Relaxed crystal structures

Zn4NiS5 (I-4), relaxed in HSE06:
{"group": "I-4", "cell": {"a": 8.608, "c": 5.328}, "sites": [["Ni", "2a", 0, 0, 0], ["Zn", "8g", 0.4018, 0.202, -0.0002], ["S", "8g", 0.1986, 0.0999, 0.2431], ["S", "2c", 0, 0.5, 0.25]]}

Zn12TiS13 (R3), relaxed in HSE06:
{"group": "R3", "cell": {"a": 13.898, "c": 9.443}, "sites": [["Ti", "3a", 0, 0, -0.0006], ["Zn", "9b", 0.0771, 0.3099, -0.0023], ["Zn", "9b", 0.1532, 0.616, 0.0025], ["Zn", "9b", 0.3097, 0.2324, 0.0003], ["Zn", "9b", 0.5366, 0.152, -0.0027], ["S", "3a", 0, 0, 0.2596], ["S", "9b", 0.0776, 0.3063, 0.2472], ["S", "9b", 0.1547, 0.6162, 0.2512], ["S", "9b", 0.3079, 0.2309, 0.25], ["S", "9b", 0.5333, 0.1462, 0.2459]]}

Zn3MoS4 (P-42m), relaxed in HSE06:
{"group": "P-42m", "cell": {"a": 5.746, "c": 5.04}, "sites": [["Mo", "1a", 0, 0, 0], ["Zn", "1d", 0.5, 0.5, 0], ["Zn", "2f", 0.5, 0, 0.5], ["S", "4n", 0.2601, 0.2601, 0.2505]]}

Zn18NiS18 (P3m1), relaxed in HSE06:
{"group": "P3m1", "cell": {"a": 11.516, "c": 6.318}, "sites": [["Ni", "1a", 0, 0, 0.3761], ["Zn", "3d", 0.1107, 0.8893, -0.0037], ["Zn", "3d", 0.4445, 0.5555, 0.0008], ["Zn", "3d", 0.7775, 0.2225, 0.0022], ["Zn", "3d", 0.8852, 0.1148, 0.5061], ["Zn", "3d", 0.5552, 0.4448, 0.5029], ["Zn", "3d", 0.2233, 0.7767, 0.5033], ["S", "3d", 0.1128, 0.8872, 0.3672], ["S", "3d", 0.4445, 0.5555, 0.3746], ["S", "3d", 0.7766, 0.2234, 0.3754], ["S", "3d", 0.8877, 0.1123, 0.8756], ["S", "3d", 0.5555, 0.4445, 0.876], ["S", "3d", 0.2224, 0.7776, 0.8744]]}

Zn12TiS13 (I-4), relaxed in HSE06:
{"group": "I-4", "cell": {"a": 13.899, "c": 5.451}, "sites": [["Ti", "2a", 0, 0, 0], ["Zn", "8g", 0.2326, 0.1553, 0.0021], ["Zn", "8g", 0.4619, 0.3046, -0.0003], ["Zn", "8g", 0.9232, 0.6147, 0.0003], ["S", "8g", 0.1198, 0.0805, 0.2606], ["S", "8g", 0.7308, 0.1529, 0.2463], ["S", "8g", 0.961, 0.3087, 0.2468], ["S", "2d", 0, 0.5, 0.75]]}

Zn5NiS5 (I-4), relaxed in HSE06:
{"group": "I-4", "cell": {"a": 8.605, "c": 5.447}, "sites": [["Zn", "2a", 0, 0, 0], ["Ni", "2b", 0, 0, 0.5], ["Zn", "8g", 0.4054, 0.2027, -0.0055], ["S", "8g", 0.2025, 0.1017, 0.2442], ["S", "2c", 0, 0.5, 0.25]]}

ZnZrS (P4/nmm), relaxed in HSE06:
{"group": "P4/nmm", "origin": 1, "cell": {"a": 3.562, "c": 8.431}, "sites": [["Zn", "2a", 0, 0, 0], ["Zr", "2c", 0, 0.5, 0.2965], ["S", "2c", 0, 0.5, 0.6219]]}

Zn4VS5 (P1), relaxed in r2SCAN:
{"group": "P1", "cell": {"a": 5.483, "b": 6.549, "c": 6.607, "alpha": 79.61, "beta": 66.96, "gamma": 66.34}, "sites": [["Zn", "1a", 0, 0, 0], ["Zn", "1a", 0.2047, 0.2024, 0.4009], ["Zn", "1a", 0.4212, 0.3904, 0.7933], ["Zn", "1a", 0.7953, 0.7964, 0.6095], ["V", "1a", 0.592, 0.62, 0.1933], ["S", "1a", 0.1261, 0.9077, 0.3139], ["S", "1a", 0.3535, 0.0929, 0.7053], ["S", "1a", 0.5583, 0.2933, 0.1015], ["S", "1a", 0.762, 0.4943, 0.4967], ["S", "1a", 0.9805, 0.6856, 0.8924]]}
